Relaxed surfaces of ZrCuSiAs (P4/nmm)

Miller indices refer to the conventional cell with roughly a = 3.7 Å, c = 9.7 Å. A slab's termination, or an adsorbate's site, needn't be the most stable one. Unless it was free, the lattice is the bulk crystal's, which may come from another functional.

A (001) slab with O added as an adsorbate (8 As, 8 Cu, 1 O, 8 Si and 8 Zr atoms), relaxed in RPBE with the first 16 atoms held:
33
Lattice="7.3899 0 0 0 7.3899 0 0 0 23.0173" pbc="T T F"
Cu 2.771 0.924 6.358
Cu 6.466 0.924 6.358
Cu 0.924 2.771 6.358
Cu 4.619 2.771 6.358
Cu 2.771 4.619 6.358
Cu 6.466 4.619 6.358
Cu 0.924 6.466 6.358
Cu 4.619 6.466 6.358
As 0.924 0.924 8.034
As 4.619 0.924 8.034
As 0.924 4.619 8.034
As 4.619 4.619 8.034
Zr 2.771 2.771 8.977
Zr 6.466 2.771 8.977
Zr 2.771 6.466 8.977
Zr 6.466 6.466 8.977
Si 2.773 0.906 11.149
Si 6.474 0.911 11.139
Si 0.935 2.771 11.13
Si 4.612 2.771 11.109
Si 2.773 4.636 11.149
Si 6.474 4.632 11.139
Si 0.895 6.466 11.094
Si 4.616 6.466 11.172
Zr 4.679 0.99 13.333
Zr 4.679 4.552 13.333
Zr 0.896 0.78 13.37
Zr 0.896 4.763 13.37
As 2.727 2.771 13.969
As 6.517 2.771 14.153
O 1.639 6.466 14.244
As 6.302 6.466 14.636
As 3.947 6.466 15.208

A (001) slab with O added as an adsorbate (8 As, 8 Cu, 1 O, 8 Si and 8 Zr atoms), relaxed in RPBE with the first 16 atoms held:
33
Lattice="7.3899 0 0 0 7.3899 0 0 0 23.0173" pbc="T T F"
As 2.771 2.771 6.333
As 6.466 2.771 6.333
As 2.771 6.466 6.333
As 6.466 6.466 6.333
Zr 0.924 0.924 7.187
Zr 4.619 0.924 7.187
Zr 0.924 4.619 7.187
Zr 4.619 4.619 7.187
Si 2.771 0.924 9.38
Si 6.466 0.924 9.38
Si 0.924 2.771 9.38
Si 4.619 2.771 9.38
Si 2.771 4.619 9.38
Si 6.466 4.619 9.38
Si 0.924 6.466 9.38
Si 4.619 6.466 9.38
Zr 2.771 2.771 11.495
Zr 6.466 6.466 11.526
Zr 6.466 2.771 11.56
Zr 2.771 6.466 11.56
As 0.928 0.928 12.453
As 4.615 0.928 12.453
As 0.928 4.615 12.453
As 4.615 4.615 12.453
Cu 6.466 0.881 14.125
Cu 6.466 4.662 14.125
Cu 0.881 6.466 14.125
Cu 4.662 6.466 14.125
Cu 2.771 0.882 14.224
Cu 0.882 2.771 14.224
Cu 4.66 2.771 14.224
Cu 2.771 4.66 14.224
O 2.771 2.771 14.976

A (001) slab (8 As, 8 Cu, 8 Si and 8 Zr atoms), relaxed in RPBE with the first 16 atoms held:
32
Lattice="7.3899 0 0 0 7.3899 0 0 0 23.0173" pbc="T T F"
Cu 2.771 0.924 6.358
Cu 6.466 0.924 6.358
Cu 0.924 2.771 6.358
Cu 4.619 2.771 6.358
Cu 2.771 4.619 6.358
Cu 6.466 4.619 6.358
Cu 0.924 6.466 6.358
Cu 4.619 6.466 6.358
As 0.924 0.924 8.034
As 4.619 0.924 8.034
As 0.924 4.619 8.034
As 4.619 4.619 8.034
Zr 2.771 2.771 8.977
Zr 6.466 2.771 8.977
Zr 2.771 6.466 8.977
Zr 6.466 6.466 8.977
Si 6.472 0.926 11.122
Si 0.91 2.771 11.111
Si 4.61 2.771 11.11
Si 6.472 4.617 11.122
Si 2.776 0.906 11.152
Si 2.776 4.636 11.152
Si 0.927 6.466 11.175
Si 4.611 6.466 11.16
Zr 0.841 1.016 13.292
Zr 4.687 0.956 13.329
Zr 0.841 4.527 13.292
Zr 4.687 4.586 13.329
As 2.776 2.771 14.059
As 6.47 2.771 14.239
As 6.59 6.466 14.397
As 4.292 6.466 15.305
